Relaxed structures: P63/mmc Ru(10-10) on I4/mmm Sr2ZnN2(110)

6 cells of Ru(10-10) on 2 of Sr2ZnN2(110), with [1-210] along [1-10]; the film is strained by +0.6% and −0.1% in the plane and +0.0% along its normal. The learned potential PET-MAD placed the film on the substrate, for up to three pairs of terminations. DFT then relaxed up to 6 Å on each side of the interface, with the rest of the substrate held and the rest of the film rigid, and the same atoms of each slab alone.

The interface (N36Ru60Sr36Zn18), relaxed in r2SCAN+rVV10:
150
Lattice="5.4323 0 0 0 12.7838 0 0 0 48" pbc="T T F"
Sr 2.716 2.091 7.111
Sr 0.002 4.302 7.11
Zn 2.713 6.39 7.05
Sr 0 8.483 7.111
Sr 2.718 10.694 7.11
Zn 5.429 12.782 7.05
N 5.43 1.817 7.16
N 2.705 4.569 7.161
N 2.714 8.209 7.16
N 5.421 10.961 7.161
Zn 2.715 0 9.752
N 2.714 1.82 9.754
Sr 5.432 2.016 9.792
Sr 2.715 4.378 9.793
N 5.427 4.57 9.755
Zn 5.431 6.392 9.752
N 5.43 8.212 9.754
Sr 2.716 8.408 9.792
Sr 5.431 10.77 9.793
N 2.711 10.962 9.755
Zn 0 0 12.487
N 0 1.826 12.487
Sr 2.716 2.022 12.487
Sr 0 4.37 12.487
N 2.716 4.566 12.487
Zn 2.716 6.392 12.487
N 2.716 8.218 12.487
Sr 0 8.414 12.487
Sr 2.716 10.761 12.487
N 0 10.957 12.487
Zn 2.716 0 15.203
N 2.716 1.826 15.203
Sr 0 2.022 15.203
Sr 2.716 4.37 15.203
N 0 4.566 15.203
Zn 0 6.392 15.203
N 0 8.218 15.203
Sr 2.716 8.414 15.203
Sr 0 10.761 15.203
N 2.716 10.957 15.203
Zn 0 0 17.919
N 0 1.826 17.919
Sr 2.716 2.022 17.919
Sr 0 4.37 17.919
N 2.716 4.566 17.919
Zn 2.716 6.392 17.919
N 2.716 8.218 17.919
Sr 0 8.414 17.919
Sr 2.716 10.761 17.919
N 0 10.957 17.919
Zn 2.716 0 20.635
N 2.716 1.826 20.635
Sr 0 2.022 20.635
Sr 2.716 4.37 20.635
N 0 4.566 20.635
Zn 0 6.392 20.635
N 0 8.218 20.635
Sr 2.716 8.414 20.635
Sr 0 10.761 20.635
N 2.716 10.957 20.635
Zn 0 0 23.351
N 0 1.826 23.351
Sr 2.716 2.022 23.351
Sr 0 4.37 23.351
N 2.716 4.566 23.351
Zn 2.716 6.392 23.351
N 2.716 8.218 23.351
Sr 0 8.414 23.351
Sr 2.716 10.761 23.351
N 0 10.957 23.351
Sr 2.718 4.449 25.934
Zn 2.718 0.026 26.019
N 2.718 1.867 26.033
Sr 0.002 1.964 26.001
Sr 2.718 8.367 26.015
N 2.718 10.965 26.043
N 0.002 4.481 26.094
Zn 0.001 6.35 26.145
N 0.002 8.208 26.06
Sr 0.003 10.736 26.088
Sr 2.721 2.151 28.614
Sr 2.722 11.147 28.639
Sr 0.003 4.315 28.782
Zn 2.72 6.378 28.801
Sr 0.002 8.145 28.801
N 0.008 10.644 29.231
Zn 0.007 12.614 29.233
N 0.008 1.785 29.314
N 2.726 4.505 29.875
N 2.726 8.991 29.925
Ru 1.274 1.444 31.026
Ru 4.176 1.444 31.026
Ru 1.419 5.742 31.014
Ru 4.03 5.743 31.014
Ru 1.28 10.022 30.991
Ru 4.17 10.023 30.991
Ru 2.725 3.621 31.727
Ru 2.725 7.964 31.678
Ru 0.009 7.828 31.848
Ru 0.009 12.122 31.841
Ru 2.725 12.192 31.831
Ru 0.009 3.617 31.863
Ru 0.009 1.494 33.347
Ru 2.725 1.512 33.306
Ru 0.009 5.742 33.335
Ru 2.725 5.769 33.31
Ru 0.009 9.983 33.335
Ru 2.725 10.008 33.319
Ru 1.371 3.609 34.076
Ru 4.078 3.609 34.076
Ru 1.37 7.872 34.071
Ru 4.08 7.872 34.071
Ru 1.383 12.125 34.076
Ru 4.067 12.125 34.076
Ru 1.37 5.74 35.649
Ru 4.081 5.74 35.649
Ru 1.371 1.482 35.654
Ru 4.079 1.482 35.654
Ru 1.371 10 35.656
Ru 4.079 10 35.656
Ru 0.009 3.611 36.419
Ru 2.725 3.611 36.419
Ru 0.009 7.872 36.419
Ru 2.725 7.872 36.419
Ru 0.009 12.134 36.419
Ru 2.725 12.134 36.419
Ru 0.009 1.479 38.005
Ru 2.726 1.479 38.005
Ru 0.009 5.74 38.005
Ru 2.726 5.74 38.005
Ru 0.009 10.002 38.005
Ru 2.726 10.002 38.005
Ru 1.367 3.61 38.771
Ru 4.083 3.61 38.771
Ru 1.367 7.871 38.771
Ru 4.083 7.871 38.771
Ru 1.367 12.133 38.771
Ru 4.083 12.133 38.771
Ru 1.37 1.477 40.295
Ru 4.086 1.477 40.295
Ru 1.37 5.739 40.295
Ru 4.086 5.739 40.295
Ru 1.37 10 40.295
Ru 4.086 10 40.295
Ru 0.011 3.607 40.953
Ru 2.727 3.607 40.953
Ru 0.011 7.869 40.953
Ru 2.727 7.869 40.953
Ru 0.011 12.13 40.953
Ru 2.727 12.13 40.953

The strained slab of P63/mmc Ru(10-10) alone (Ru60), relaxed in r2SCAN+rVV10:
60
Lattice="5.4323 0 0 0 12.7838 0 0 0 23.04" pbc="T T F"
Ru 1.371 1.479 6.585
Ru 4.087 1.478 6.586
Ru 1.371 5.74 6.585
Ru 4.087 5.74 6.585
Ru 1.371 10.001 6.586
Ru 4.087 10.001 6.585
Ru 0.013 3.609 7.248
Ru 2.73 3.609 7.248
Ru 0.013 7.87 7.248
Ru 2.729 7.87 7.248
Ru 0.013 12.132 7.248
Ru 2.729 12.132 7.248
Ru 0.014 1.479 8.795
Ru 2.73 1.479 8.795
Ru 0.015 5.74 8.795
Ru 2.73 5.74 8.795
Ru 0.013 10.001 8.795
Ru 2.731 10.001 8.795
Ru 1.372 3.609 9.548
Ru 4.088 3.609 9.548
Ru 1.372 7.871 9.548
Ru 4.088 7.87 9.548
Ru 1.372 12.131 9.548
Ru 4.088 12.132 9.548
Ru 1.372 1.478 11.139
Ru 4.088 1.479 11.139
Ru 1.372 5.74 11.139
Ru 4.088 5.74 11.139
Ru 1.372 10.001 11.139
Ru 4.088 10.001 11.139
Ru 0.013 3.61 11.895
Ru 2.729 3.61 11.895
Ru 0.013 7.871 11.895
Ru 2.729 7.871 11.895
Ru 0.013 12.132 11.895
Ru 2.729 12.132 11.895
Ru 0.014 1.477 13.48
Ru 2.73 1.477 13.48
Ru 0.014 5.739 13.48
Ru 2.73 5.739 13.48
Ru 0.014 10 13.48
Ru 2.73 10 13.48
Ru 1.371 3.609 14.246
Ru 4.087 3.609 14.246
Ru 1.371 7.87 14.246
Ru 4.087 7.87 14.246
Ru 1.371 12.131 14.246
Ru 4.087 12.131 14.246
Ru 1.374 1.476 15.77
Ru 4.09 1.476 15.77
Ru 1.374 5.737 15.77
Ru 4.09 5.737 15.77
Ru 1.374 9.998 15.77
Ru 4.09 9.998 15.77
Ru 0.015 3.606 16.428
Ru 2.731 3.606 16.428
Ru 0.015 7.867 16.428
Ru 2.731 7.867 16.428
Ru 0.015 12.128 16.428
Ru 2.731 12.128 16.428
